Relaxed structures: Pnma Bi2S3(100) on I41/amd TiO2(112)

2 cells of Bi2S3(100) on 3 of TiO2(112), with [010] along [3-1-1]; the film is strained by +3.4% and −4.2% in the plane and +0.6% along its normal. The learned potential PET-MAD placed the film on the substrate, for up to three pairs of terminations. DFT then relaxed up to 6 Å on each side of the interface, with the rest of the substrate held and the rest of the film rigid, and the same atoms of each slab alone.

The interface (32 Bi, 96 O, 48 S and 48 Ti atoms), relaxed in r2SCAN+rVV10:
224
Lattice="5.3533 5.4594 0 -10.7065 5.4594 0 0 0 56" pbc="T T F"
O -0.078 2.22 6.996
O -6.616 4.95 6.998
O -1.263 4.95 6.998
O 4.09 4.95 6.998
O -5.431 7.679 6.996
O -0.078 7.679 6.996
Ti -1.125 1.005 7.984
Ti -5.57 3.733 7.983
Ti -0.217 3.733 7.983
Ti -6.478 6.464 7.984
Ti -1.125 6.464 7.984
Ti -5.57 9.193 7.983
O 0.067 0.151 8.977
O -1.406 2.88 8.978
O -5.286 5.611 8.977
O 0.067 5.611 8.977
O -6.759 8.339 8.978
O -1.406 8.339 8.978
O -4.019 3.515 9.24
O 1.334 3.515 9.24
O -8.027 6.245 9.239
O -2.674 6.245 9.239
O 2.68 6.245 9.239
O -4.019 8.975 9.24
Ti -2.759 2.453 10.266
Ti -9.287 5.182 10.263
Ti -3.934 5.182 10.263
Ti 1.419 5.182 10.263
Ti -8.112 7.912 10.266
Ti -2.759 7.912 10.266
O 1.326 1.464 11.231
O -8.019 4.193 11.233
O -2.665 4.193 11.233
O 2.688 4.193 11.233
O -4.028 6.923 11.231
O 1.326 6.923 11.231
O -1.363 2.121 11.616
O -5.33 4.851 11.615
O 0.023 4.851 11.615
O -6.716 7.58 11.616
O -1.363 7.58 11.616
O -5.33 10.311 11.615
Ti 0 1.102 12.577
Ti -6.692 3.832 12.577
Ti -1.338 3.832 12.577
Ti -5.353 6.561 12.577
Ti 0 6.562 12.577
Ti -6.692 9.291 12.577
O -5.353 2.831 13.55
O 0 2.831 13.55
O -6.692 5.561 13.55
O -1.338 5.561 13.55
O 4.015 5.561 13.55
O -5.353 8.291 13.55
O -2.677 3.52 13.937
O 2.677 3.52 13.937
O -9.368 6.25 13.937
O -4.015 6.25 13.937
O 1.338 6.249 13.937
O -2.677 8.979 13.937
Ti -4.015 2.519 14.91
Ti 1.338 2.519 14.91
Ti -8.03 5.249 14.91
Ti -2.677 5.249 14.91
Ti 2.677 5.249 14.91
Ti -4.015 7.979 14.91
O -2.677 1.519 15.883
O -4.015 4.249 15.883
O 1.338 4.249 15.883
O -8.03 6.979 15.883
O -2.677 6.979 15.883
O -4.015 9.708 15.883
O 0 2.208 16.27
O -6.692 4.937 16.27
O -1.338 4.937 16.27
O 4.015 4.937 16.27
O -5.353 7.667 16.27
O 0 7.667 16.27
Ti -1.338 1.207 17.243
Ti -5.353 3.937 17.243
Ti 0 3.937 17.243
Ti -6.692 6.667 17.243
Ti -1.338 6.667 17.243
Ti -5.353 9.396 17.243
O 0 0.207 18.216
O -1.338 2.937 18.216
O -5.353 5.666 18.216
O 0 5.666 18.216
O -6.692 8.396 18.216
O -1.338 8.396 18.216
O -4.015 3.625 18.603
O 1.338 3.625 18.603
O -8.03 6.355 18.603
O -2.677 6.355 18.603
O 2.677 6.355 18.603
O -4.015 9.084 18.603
Ti -2.677 2.625 19.576
Ti -9.368 5.354 19.576
Ti -4.015 5.354 19.576
Ti 1.338 5.354 19.576
Ti -8.03 8.084 19.576
Ti -2.677 8.084 19.576
O 1.304 1.627 20.527
O -8.005 4.345 20.544
O 2.707 4.353 20.524
O -4.056 7.081 20.503
O 1.316 7.063 20.547
O -2.676 4.338 20.575
O -1.354 2.286 20.943
O -5.353 5.003 20.923
O -6.693 7.735 20.914
O -1.36 7.725 20.94
O -5.327 10.466 20.921
O 0.001 4.99 20.953
Ti -6.609 9.461 21.841
Ti -0.055 1.325 21.884
Ti -6.632 4.026 21.902
Ti -5.384 6.726 21.917
Ti -0.083 6.724 21.889
Ti -1.334 4.038 21.963
O -5.371 2.941 22.921
O 4.068 5.671 22.898
O -5.419 8.406 22.949
O -0.033 2.946 22.977
O -6.634 5.679 22.962
O -1.332 5.684 22.97
O 2.696 3.626 23.115
O -9.344 6.376 23.123
O -3.959 6.392 23.066
O 1.27 6.354 23.218
O -2.632 9.094 23.183
O -2.64 3.591 23.273
Ti 2.551 5.513 24.095
Ti -3.93 2.77 24.235
Ti 1.554 2.771 24.153
Ti -8.221 5.509 24.188
Ti -3.877 8.267 24.152
Ti -2.913 5.499 24.267
O -4.231 4.403 24.956
O -2.532 1.548 25.053
O -4.002 9.818 25.115
O 1.524 4.301 25.189
O -8.143 7.038 25.182
O -2.964 7.07 25.196
S -1.858 4.799 26.728
S 0.623 7.615 26.834
Bi -2.106 2.256 27.508
Bi 0.662 4.994 27.554
S -5.418 5.734 27.705
S -2.716 8.5 27.8
S 0.673 2.259 28.727
S 3.382 4.975 28.754
Bi -5.857 3.536 29.04
Bi -3.206 6.251 28.967
Bi -7.212 7.587 29.57
Bi -4.511 10.308 29.599
S -2.781 3.01 29.894
S -0.108 5.746 29.93
S -4.781 7.869 30.728
S -7.465 5.192 30.766
Bi -0.195 3.128 31.084
Bi 2.497 5.843 31.11
S -0.158 0.414 31.792
S 2.511 3.149 31.77
S -5.474 3.119 32.575
S -2.798 5.849 32.575
Bi -5.441 5.779 33.194
Bi -2.764 8.509 33.194
S -2.087 2.385 33.604
S 0.589 5.114 33.604
S -8.057 5.694 34.49
S -5.38 8.424 34.49
Bi -1.755 4.733 34.793
Bi 0.922 7.463 34.793
Bi -0.25 0.487 35.253
Bi 2.427 3.216 35.253
S -4.666 4.984 35.556
S -1.989 7.714 35.556
S 0.086 2.829 36.448
S 2.762 5.559 36.448
Bi -7.292 4.912 36.864
Bi -4.615 7.641 36.864
S -7.262 7.571 37.488
S -4.586 10.301 37.488
S -1.88 4.832 38.303
S 0.797 7.562 38.303
Bi -1.914 2.175 38.928
Bi 0.762 4.904 38.928
S -5.268 5.562 39.333
S -2.591 8.291 39.333
S 0.708 2.252 40.224
S 3.385 4.982 40.224
Bi -5.6 3.212 40.524
Bi -2.923 5.942 40.524
Bi -7.103 7.469 40.99
Bi -4.427 10.199 40.99
S -2.689 2.962 41.294
S -0.013 5.692 41.294
S -7.439 5.123 42.175
S -4.762 7.853 42.175
Bi -0.063 3.037 42.593
Bi 2.614 5.767 42.593
S -0.097 0.378 43.22
S 2.58 3.108 43.22
S -5.474 3.115 43.989
S -2.797 5.844 43.989
Bi -5.468 5.794 44.669
Bi -2.791 8.524 44.669
S -2.079 2.402 45.055
S 0.598 5.132 45.055
S -8.087 5.701 45.89
S -5.41 8.431 45.89
Bi -1.803 4.812 46.2
Bi 0.873 7.542 46.2
Bi -0.474 0.691 46.859
Bi 2.203 3.421 46.859
S -4.631 4.958 47.024
S -1.954 7.688 47.024
S -0.022 2.92 48.105
S 2.655 5.65 48.105
Bi -7.399 5.034 48.241
Bi -4.722 7.764 48.241
S -7.263 7.579 49.001
S -4.586 10.309 49.001

The strained slab of Pnma Bi2S3(100) alone (32 Bi and 48 S atoms), relaxed in r2SCAN+rVV10:
80
Lattice="5.3533 5.4594 0 -10.7065 5.4594 0 0 0 35.84" pbc="T T F"
S -1.983 4.889 6.824
S 0.693 7.618 6.824
Bi -2.113 2.335 7.573
Bi 0.564 5.065 7.572
S -5.437 5.674 7.709
S -2.761 8.404 7.708
S 0.663 2.254 8.786
S 3.34 4.983 8.786
Bi -5.889 3.443 8.958
Bi -3.212 6.173 8.958
Bi -7.206 7.552 9.615
Bi -4.53 10.282 9.615
S -2.786 2.984 9.928
S -0.109 5.713 9.928
S -7.487 5.153 10.761
S -4.811 7.883 10.76
Bi -0.165 3.07 11.142
Bi 2.512 5.8 11.142
S -0.163 0.387 11.824
S 2.513 3.117 11.824
S -5.508 3.131 12.603
S -2.832 5.861 12.603
Bi -5.475 5.791 13.223
Bi -2.798 8.521 13.223
S -2.121 2.396 13.633
S 0.555 5.125 13.633
S -8.09 5.705 14.518
S -5.414 8.435 14.518
Bi -1.789 4.745 14.822
Bi 0.888 7.474 14.822
Bi -0.283 0.498 15.282
Bi 2.393 3.228 15.282
S -4.7 4.996 15.585
S -2.023 7.725 15.585
S 0.052 2.841 16.477
S 2.728 5.57 16.477
Bi -7.326 4.923 16.893
Bi -4.649 7.653 16.893
S -7.296 7.582 17.517
S -4.62 10.312 17.517
S -1.914 4.843 18.332
S 0.763 7.573 18.332
Bi -1.948 2.186 18.957
Bi 0.728 4.916 18.957
S -5.302 5.573 19.362
S -2.625 8.303 19.362
S 0.674 2.263 20.253
S 3.351 4.993 20.253
Bi -5.633 3.224 20.552
Bi -2.957 5.953 20.552
Bi -7.137 7.48 21.019
Bi -4.461 10.21 21.019
S -2.723 2.973 21.323
S -0.047 5.703 21.323
S -7.473 5.134 22.204
S -4.796 7.864 22.204
Bi -0.097 3.049 22.621
Bi 2.58 5.778 22.621
S -0.13 0.39 23.249
S 2.546 3.119 23.249
S -5.508 3.126 24.018
S -2.831 5.856 24.018
Bi -5.502 5.805 24.698
Bi -2.825 8.535 24.698
S -2.113 2.413 25.084
S 0.564 5.143 25.084
S -8.121 5.712 25.919
S -5.444 8.442 25.919
Bi -1.837 4.824 26.229
Bi 0.84 7.553 26.229
Bi -0.508 0.702 26.888
Bi 2.169 3.432 26.888
S -4.665 4.97 27.052
S -1.988 7.699 27.052
S -0.056 2.932 28.134
S 2.621 5.661 28.134
Bi -7.433 5.045 28.27
Bi -4.756 7.775 28.27
S -7.297 7.59 29.029
S -4.62 10.32 29.029
